Relaxed structures: amorphous Ta56Al30Si14 oxide

A learned potential made each cell by melting and quenching, and DFT then relaxed it at 0 K.

A cell of the glass, with its volume free (Al10O68Si4Ta18), relaxed in r2SCAN+rVV10:
100
Lattice="11.1015 0 0 0 11.1015 0 0 0 11.1015" pbc="T T T"
O 8.899 4.281 0.008
Ta 5.366 2.684 0.062
O 1.454 1.557 0.152
O 6.244 0.968 0.341
O 8.897 7.503 0.38
O 11.025 9.184 0.569
O 2.452 8.266 0.728
Si 1.487 9.59 0.691
O 7.717 9.759 0.681
O 3.819 1.975 1.065
O 0.048 3.5 1.246
O 2.354 5.513 1.222
O 6.314 7.323 1.191
O 6.135 3.621 1.408
Al 9.828 4.599 1.507
Ta 7.265 0.159 1.681
O 10.564 6.183 1.832
Ta 9.951 8.108 1.862
O 1.81 10.638 1.86
O 8.934 0.895 1.982
Ta 2.488 1.31 2.196
O 8.7 3.954 2.683
Ta 1.619 6.581 2.699
Al 6.613 6.994 2.848
O 0.557 8.133 2.839
O 6.49 1.642 2.994
O 9.56 9.695 2.964
O 6.363 10.184 3.051
O 8.321 7.477 3.25
O 0.509 1.183 3.349
O 2.153 2.898 3.259
Ta 6.995 3.629 3.258
O 6.366 5.353 3.342
O 3.714 0.628 3.395
O 3.124 7.202 3.526
Ta 9.947 0.276 3.7
Al 5.12 1.389 4.082
O 1.059 5.522 4.067
O 5.642 7.76 4.112
Si 1.058 2.416 4.378
O 8.679 1.501 4.483
O 5.068 3.096 4.452
O 10.916 3.286 4.845
Ta 5.979 9.622 4.802
O 9.425 5.716 4.978
Al 4.043 7.231 5.019
Al 10.959 4.974 5.206
O 7.351 3.698 5.282
Ta 8.699 7.391 5.26
O 5.545 0.336 5.449
O 10.423 10.816 5.379
O 7.56 9.122 5.527
O 1.786 1.782 5.643
O 4.447 5.605 5.607
O 10.2 8.296 5.665
O 4.38 8.942 5.737
Ta 5.325 4.064 6.142
Ta 8.205 2.103 6.207
O 2.533 7.496 6.279
O 1.471 10.056 6.539
O 8.027 0.303 6.716
Al 10.839 9.617 6.737
O 0.412 5.428 6.801
Al 3.047 9.267 6.835
Al 1.876 0.626 6.859
O 7.875 6.879 6.918
O 6.478 2.322 7.091
O 4.109 2.944 7.099
O 3.539 0.047 7.178
O 9.551 2.42 7.519
O 6.14 5.039 7.572
Ta 1.289 6.851 7.559
Ta 4.898 1.251 7.76
O 0.177 8.236 7.917
Si 7.389 5.9 8.114
O 10.101 10.699 8.052
O 8.549 4.761 8.417
O 6.179 0.079 8.501
O 1.232 1.088 8.468
O 3.315 8.708 8.47
Ta 8.069 10.785 8.538
Al 10.501 1.263 8.602
O 1.938 6.262 9.206
O 7.96 9.086 9.183
O 3.999 1.439 9.464
O 7.011 6.668 9.483
O 8.676 1.134 9.585
Ta 8.602 3.303 9.611
O 6.766 2.999 9.81
Al 2.353 0.851 9.875
O 10.552 2.561 9.879
O 1.607 3.896 10.171
O 4.301 4.073 10.344
Ta 3.724 8.548 10.268
O 4.15 6.752 10.39
O 2.285 10.255 10.438
O 5.42 9.157 10.51
Ta 2.897 5.27 10.569
Ta 7.195 8.067 10.811
Si 0.609 2.943 10.98

A cell of the glass, with its volume free (Al9O66Si5Ta17), relaxed in r2SCAN+rVV10:
97
Lattice="10.6428 0 0 0 10.6428 0 0 0 10.6428" pbc="T T T"
Si 8.8 7.208 0.193
O 10.487 3.198 0.332
O 6.796 3.562 0.353
O 8.667 5.582 0.578
O 4.085 3.321 0.759
O 6.045 5.816 0.813
Ta 5.058 7.472 0.799
O 0.76 9.021 0.773
O 4.608 0.638 0.927
O 3.324 8.144 1.213
O 0.735 5.426 1.28
Ta 3.176 1.818 1.38
O 10.201 0.711 1.535
O 9.078 8.064 1.471
O 6.202 8.701 1.553
Ta 6.232 10.621 1.764
Ta 7.342 4.636 1.907
Al 9.751 9.54 2.001
O 6.92 1.762 2.206
O 1.676 2.897 2.246
Ta 1.916 8.75 2.269
O 2.517 0.011 2.359
O 8.809 3.551 2.391
O 8.178 10.339 2.471
Ta 8.768 1.624 2.606
Ta 1.397 4.626 2.851
O 7.701 6.253 2.988
O 4.914 6.882 2.957
O 4.015 1.976 3.217
O 1.955 6.809 3.187
O 5.943 4.439 3.259
O 0.236 9.104 3.345
O 5.221 10.357 3.395
O 3.228 4.568 3.613
Al 3.518 6.304 3.8
Ta 3.525 0.167 4.145
Al 4.809 3.308 4.114
O 0.13 4.493 4.184
O 2.589 9.068 4.152
Ta 6.379 6.486 4.273
O 8.996 1.652 4.419
O 6.291 2.441 4.779
O 6.523 8.173 5.007
O 2.362 1.397 5.064
O 4.399 6.276 5.325
O 9.814 7.713 5.321
Ta 0.91 8.654 5.322
O 7.424 10.508 5.373
O 7.104 5.37 5.671
O 4.214 10.085 5.786
Ta 7.577 1.721 5.877
O 4.1 3.174 5.862
Al 10.486 4.09 5.863
O 0.675 10.195 6.053
Si 2.591 2.517 6.198
O 2.402 7.695 6.269
Ta 5.997 9.644 6.263
O 1.38 3.517 6.389
O 9.121 3.123 6.54
O 9.79 5.499 6.707
Si 3.818 7.011 6.685
Si 9.546 7.123 6.794
O 5.865 0.932 6.978
O 6.754 3.222 7.226
O 5.129 7.877 7.173
Al 5.042 2.459 7.296
Ta 7.778 4.848 7.407
O 8.059 6.984 7.463
O 8.398 0.989 7.629
O 3.064 1.774 7.596
O 0.027 7.983 7.609
O 3.464 5.85 7.771
O 6.973 9.339 7.938
Al 9.357 2.365 8.34
Al 6.538 7.542 8.547
O 0.346 1.797 8.694
O 6.453 5.515 8.667
Al 1.934 1.097 8.755
O 4.769 3.25 8.811
O 1.772 10.011 8.769
O 9.1 4.141 8.855
Si 2.689 5.926 9.194
Ta 8.076 10.455 9.192
O 1.406 4.927 9.26
O 2.161 7.421 9.427
Ta 0.723 8.621 9.355
O 9.706 9.672 9.605
O 5.18 7.909 9.688
O 8.884 1.497 9.93
O 10.175 6.94 9.932
O 7.684 7.842 9.901
Ta 5.269 4.316 10.196
Ta 10.426 4.872 10.305
O 3.797 5.673 10.364
O 6.84 10.626 10.523
O 1.918 1.368 10.564
Al 10.63 1.512 10.575

A cell of the glass, with its volume free (Al10O68Si4Ta18), relaxed in r2SCAN+rVV10:
100
Lattice="10.8917 0 0 0 10.8917 0 0 0 10.8917" pbc="T T T"
O 9.118 5.046 0.14
Ta 1.675 10.305 0.173
O 3.631 10.275 0.295
O 1.662 1.534 0.38
Si 2.317 7.037 0.434
O 8.159 9.912 0.59
O 9.68 7.659 0.745
O 10.77 10.207 0.674
O 3.83 7.431 0.756
Ta 5.424 10.769 0.892
Al 1.346 4.604 0.95
O 8.952 2.68 1.208
O 4.395 1.598 1.472
O 5.769 8.712 1.45
O 2.697 3.725 1.627
O 1.471 6.368 1.693
Ta 9.436 9.311 1.752
O 6.848 0.831 2.021
Ta 2.728 1.923 1.981
O 7.264 5.275 2.038
O 0.126 4.105 2.098
Ta 9.266 4.69 2.194
O 1.886 10.811 2.233
Ta 8.315 1.594 2.723
O 9.451 0.148 2.82
O 0.38 8.644 2.788
O 4.799 10.452 2.819
O 9.835 6.193 3.125
O 4.938 6.596 3.124
Al 0.537 6.902 3.131
Ta 4.73 8.646 3.155
O 8.411 8.514 3.272
Si 1.521 9.687 3.386
Ta 6.238 5.391 3.531
O 2.858 8.74 3.514
O 8.655 3.537 3.59
O 2.809 1.948 3.934
O 5.491 3.748 4.111
O 7.619 1.675 4.571
O 1.421 6.671 4.601
O 5.788 8.663 4.737
O 0.881 10.291 4.688
O 7.292 6.284 4.83
Ta 4.087 2.767 5.008
O 10.368 2.062 5.123
O 3.101 4.481 5.082
Ta 7.927 8.365 5.076
O 5.231 1.242 5.307
Al 8.845 2.813 5.367
O 7.881 10.187 5.419
Al 0.185 0.63 5.67
Ta 2.435 5.942 5.957
O 3.948 7.094 6.056
O 9.47 8.099 6.11
Ta 6.809 0.718 6.188
O 8.394 4.298 6.17
O 3.592 9.695 6.469
O 1.653 0.942 6.61
O 6.865 7.622 6.825
O 8.318 1.776 6.904
O 3.875 2.769 6.861
Ta 7.407 5.66 6.923
Ta 5.03 8.503 6.882
O 0.866 5.385 6.97
O 6.061 10.133 7.127
O 10.139 10.742 7.084
O 5.792 4.937 7.375
Al 10.267 8.971 7.474
O 1.137 8.965 7.606
Ta 2.313 10.493 7.607
O 6.012 1.744 7.973
O 3.117 5.477 8.018
Al 9.334 1.006 8.128
Si 4.375 2.111 8.261
O 3.668 0.705 8.537
O 1.69 3.092 8.46
O 8.328 5.867 8.498
Ta 1.376 4.918 8.735
O 4.623 8.109 8.672
Al 4.668 4.925 8.767
O 9.247 8.674 8.939
O 7.966 0.298 9.042
O 1.314 0.169 9.331
O 10.159 1.936 9.348
O 4.408 3.298 9.329
O 10.878 6.282 9.281
Si 6.961 1.637 9.366
O 7.836 2.948 9.551
Al 0.988 2.081 9.715
Al 7.789 9.475 9.802
O 5.337 5.965 9.981
Ta 9.225 6.759 10.006
O 5.991 9.684 10.101
O 7.362 7.653 10.231
Al 9.355 3.254 10.427
O 0.425 3.822 10.425
O 5.984 1.251 10.539
O 2.242 5.627 10.465
Ta 5.418 7.762 10.474
O 1.646 8.387 10.747

A cell of the glass, with its volume free (Al9O66Si5Ta17), relaxed in r2SCAN+rVV10:
97
Lattice="10.8859 0 0 0 10.8859 0 0 0 10.8859" pbc="T T T"
Al 1.335 0.639 0.004
O 1.952 7.687 0.046
O 4.533 8.384 0.01
O 7.205 8.529 0.079
O 7.36 4.018 0.188
Si 0.832 3.478 0.631
O 5.649 10.666 0.557
O 2.934 0.526 0.715
O 4.797 2.691 0.814
O 10.765 0.387 0.897
O 10.223 3.877 1.191
Ta 4.532 0.954 1.558
O 8.373 6.418 1.572
O 0.183 6.528 1.633
Al 7.846 8.101 1.614
Ta 6.26 3.632 1.664
O 5.408 5.314 1.655
O 1.558 2.984 2.021
O 9.245 9.001 2.122
O 1.185 9.485 2.209
O 3.422 7.161 2.277
Ta 1.625 7.728 2.286
O 6.357 1.757 2.448
Ta 9.443 5.164 2.374
Ta 10.21 10.54 2.488
O 6.583 8.397 2.807
O 8.871 0.858 2.912
O 7.931 4.107 2.906
O 3.662 1.597 3.232
Ta 4.598 6.012 3.281
O 4.723 10.336 3.288
Si 0.953 2.703 3.51
O 0.426 1.179 3.658
Al 7.418 1.24 3.748
O 5.484 3.826 3.756
O 10.618 3.767 3.772
O 3.292 4.85 3.828
O 1.096 7.434 4.026
O 6.522 6.106 4.054
O 9.777 6.106 4.112
Al 3.88 3.072 4.336
Ta 5.74 8.985 4.334
Si 3.856 0.251 4.514
O 4.559 7.544 4.519
O 10.509 9.743 4.486
O 7.107 10.557 4.516
O 2.385 10.582 4.596
Al 10.404 7.89 4.746
O 1.988 2.93 4.756
Ta 6.933 4.544 4.934
Al 0.805 0.056 4.992
O 7.34 2.485 5.029
Al 10.228 4.747 5.168
O 8.698 8.201 5.174
O 4.543 1.478 5.385
O 4.421 9.918 5.68
O 8.743 4.214 5.906
Ta 8.208 9.764 6.018
O 3.994 3.603 6.056
O 8.802 0.737 6.222
O 0.667 4.848 6.248
Al 2.273 3.96 6.314
O 6.517 9.049 6.402
O 6.087 4.96 6.504
O 0.097 7.582 6.469
O 0.663 0.535 6.62
Ta 8.242 2.423 6.865
O 2.865 5.607 6.989
Al 1.293 6.349 6.977
Ta 4.615 2.158 7.324
O 4.805 7.441 7.33
O 6.497 1.843 7.431
O 2.165 2.691 7.596
Ta 4.655 9.347 7.574
O 9.071 9.445 7.724
O 4.08 0.463 7.891
O 9.949 2.326 7.88
Ta 4.682 5.618 8.01
Ta 0.763 1.539 8.141
O 8.608 6.556 8.182
Ta 9.89 7.837 8.229
O 7.943 3.731 8.37
O 4.599 3.69 8.492
O 0.741 6.6 8.607
O 3.17 8.828 8.717
O 5.882 9.618 8.981
O 6.219 5.896 9.181
O 1.123 0.082 9.252
Ta 7.873 5.096 9.52
O 3.626 6.311 9.459
Si 3.318 7.806 10.008
O 10.187 8.043 10.053
O 9.674 5.446 10.203
O 0.973 2.343 10.373
Ta 0.389 6.394 10.513
Si 5.86 9.288 10.591
O 1.444 4.827 10.854

A cell of the glass, with its volume free (Al10O68Si4Ta18), relaxed in r2SCAN+rVV10:
100
Lattice="11.1838 0 0 0 11.1838 0 0 0 11.1838" pbc="T T T"
Al 5.061 4.601 0.081
Al 3.953 10.77 0.113
O 2.132 5.879 0.26
O 9.869 6.71 0.264
Ta 6.413 7.569 0.304
O 5.152 6.281 0.517
O 7.71 9.559 0.523
O 11.163 4.264 0.631
O 0.312 1.484 0.72
O 7.304 2.006 1.134
O 3.941 3.656 1.055
Al 1.093 5.337 1.5
O 5.418 8.712 1.572
O 7.649 7.238 1.713
O 3.628 10.561 1.839
Ta 9.399 6.674 2.118
Al 0.936 0.86 2.212
Al 8.282 9.628 2.222
O 0.817 10.323 2.173
O 9.061 4.856 2.396
O 0.252 6.696 2.406
O 9.835 8.698 2.454
O 8.343 0.121 2.644
O 2.446 8.212 2.599
Ta 3.669 3.111 2.788
O 1.563 4.168 2.769
O 5.256 2.19 2.928
Ta 0.627 8.662 2.9
Ta 4.128 9.064 2.857
Ta 7.183 1.532 2.986
O 2.301 1.728 2.979
O 10.962 1.627 3.297
O 7.42 9.032 3.66
O 4.098 4.638 3.812
O 4.649 7.317 3.771
O 8.112 2.811 3.943
Ta 0.669 3.028 4.087
O 6.656 5.039 4.142
O 8.828 6.693 4.161
Ta 8.539 4.696 4.272
O 6.413 0.556 4.485
O 10.449 4.122 4.505
O 4.405 9.853 4.615
O 0.757 8.991 4.729
Ta 5.143 5.908 4.799
O 2.292 3.423 5.197
Ta 7.702 8.342 5.345
O 2.121 6.623 5.602
O 3.95 1.215 5.729
O 6.399 7.094 5.849
Ta 5.261 11.095 5.797
O 0.677 1.649 5.878
O 8.559 4.787 6.245
Al 2.471 1.939 6.297
O 7.088 9.958 6.298
Ta 1.461 8.197 6.376
O 9.223 8.454 6.386
O 4.271 5.326 6.513
O 0.359 4.858 6.68
Ta 2.277 4.944 6.698
O 9.338 0.363 7.206
O 6.447 1.204 7.213
O 0.2 7.409 7.398
O 0.231 10.013 7.41
Ta 11.125 0.785 7.478
Ta 9.919 4.535 7.486
O 2.871 8.604 7.486
O 2.605 3.212 7.581
O 4.954 10.166 7.578
Al 7.688 11.125 7.564
O 2.152 0.718 7.663
O 10.151 2.783 7.847
Al 10.229 8.711 7.775
O 6.02 3.862 7.883
Al 4.993 5.245 8.219
Si 5.958 2.319 8.351
O 2.246 5.695 8.383
O 4.975 6.98 8.523
Ta 4.392 8.77 8.688
O 4.453 1.892 8.822
O 9.684 5.54 9.068
Ta 2.588 1.808 9.191
O 7.707 10.684 9.226
O 0.409 1.352 9.263
O 9.595 8.231 9.282
O 6.969 2.076 9.585
O 4.193 4.659 9.725
O 1.662 3.407 9.992
Al 2.469 5.039 10.012
Si 9.202 6.844 9.973
O 6.05 8.86 9.977
O 7.606 6.743 10.213
O 3.524 9.417 10.196
Si 6.841 10.26 10.489
O 2.865 0.846 10.736
O 9.126 2.865 10.65
Ta 11.005 2.781 10.758
Si 7.514 2.8 10.929
O 5.633 11.17 11.022
O 6.711 4.172 11.089

A cell of the glass, with its volume free (Al9O71Si5Ta19), relaxed in r2SCAN+rVV10:
104
Lattice="11.2621 0 0 0 11.2621 0 0 0 11.2621" pbc="T T T"
O 3.403 10.196 0.202
O 7.178 0.874 0.48
Ta 1.535 10.969 0.472
Ta 4.766 0.532 0.645
O 6.384 4.477 0.647
O 2.893 1.183 0.724
O 9.007 3.264 0.795
O 4.445 7.584 0.901
Ta 7.805 10.303 0.949
O 8.51 5.978 1.042
O 0.508 1.164 1.163
Al 9.956 4.755 1.187
O 5.036 2.288 1.419
Ta 1.536 2.792 1.392
O 5.845 10.258 1.392
O 0.391 7.39 1.54
O 0.176 3.982 1.749
O 7.801 8.558 1.997
Ta 5.586 3.83 2.249
O 1.424 9.962 2.179
O 9.083 10.737 2.411
O 4.176 5.009 2.504
Ta 4.39 7.008 2.59
Ta 8.001 6.901 2.782
O 4.185 0.254 2.913
O 6.288 6.229 2.856
O 2.41 2.669 2.998
O 2.572 7.081 2.963
O 9.35 5.18 3.083
Ta 1.117 8.38 3.103
O 6.792 0.664 3.22
O 9.336 2.156 3.397
O 7.014 3.679 3.51
O 5.035 8.581 3.517
Ta 5.588 10.433 3.695
Ta 8.573 0.441 3.905
Al 3.489 1.624 3.863
O 10.737 8.353 3.965
O 4.901 2.703 4.161
Ta 8.924 3.763 4.282
O 8.286 7.298 4.549
O 2.082 8.752 4.738
O 7.373 10.119 4.707
O 2.79 0.899 5.254
Al 9.775 7.786 5.322
O 9.866 11.257 5.254
O 10.423 3.825 5.436
O 4.953 10.836 5.415
O 7.84 1.955 5.47
Ta 6.145 3.319 5.529
O 7.685 4.457 5.685
O 10.506 6.429 6.003
Si 3.616 0.033 6.322
O 4.862 4.41 6.302
Si 2.045 8.745 6.34
Al 7.562 9.57 6.369
Si 10.843 4.969 6.5
O 9.23 9.003 6.457
O 0.484 9.028 6.717
O 1.174 4.988 6.807
O 3.014 9.891 6.876
Ta 10.586 10.507 6.878
O 0.829 0.373 7.126
O 2.416 7.334 7.058
O 6.46 8.628 7.245
O 6.208 2.364 7.301
O 7.784 11.053 7.349
Ta 8.112 1.566 7.42
O 9.959 1.665 7.501
O 4.026 0.874 7.597
Si 1.706 6.118 7.849
O 10.035 4.718 7.898
Al 4.521 4.852 7.946
O 5.531 6.159 8.282
O 8.283 7.047 8.479
Al 5.01 1.81 8.603
O 2.907 5.318 8.644
Ta 0.404 1.419 8.711
O 1.567 2.836 8.664
O 10.192 10.585 8.719
O 0.54 6.524 8.897
Ta 6.375 7.664 8.863
O 4.377 3.411 9
Ta 9.651 6.043 9.212
O 7.822 2.012 9.283
Al 2.716 3.756 9.577
O 5.011 8.713 9.623
O 1.307 0.289 9.909
O 10.446 2.092 10.023
O 8.318 4.9 10.018
O 10.102 7.924 9.966
O 5.072 0.948 10.141
Al 9.851 9.732 10.219
O 2.293 7.763 10.548
O 8.067 9.389 10.609
O 6.65 6.846 10.671
Al 3.822 8.577 10.847
Ta 8.78 1.808 10.934
Ta 0.497 7.468 10.926
O 10.696 5.676 10.994
O 0.237 9.492 11.093
O 2.379 3.758 11.249
Si 7.374 5.54 11.178
O 9.446 11.255 11.249
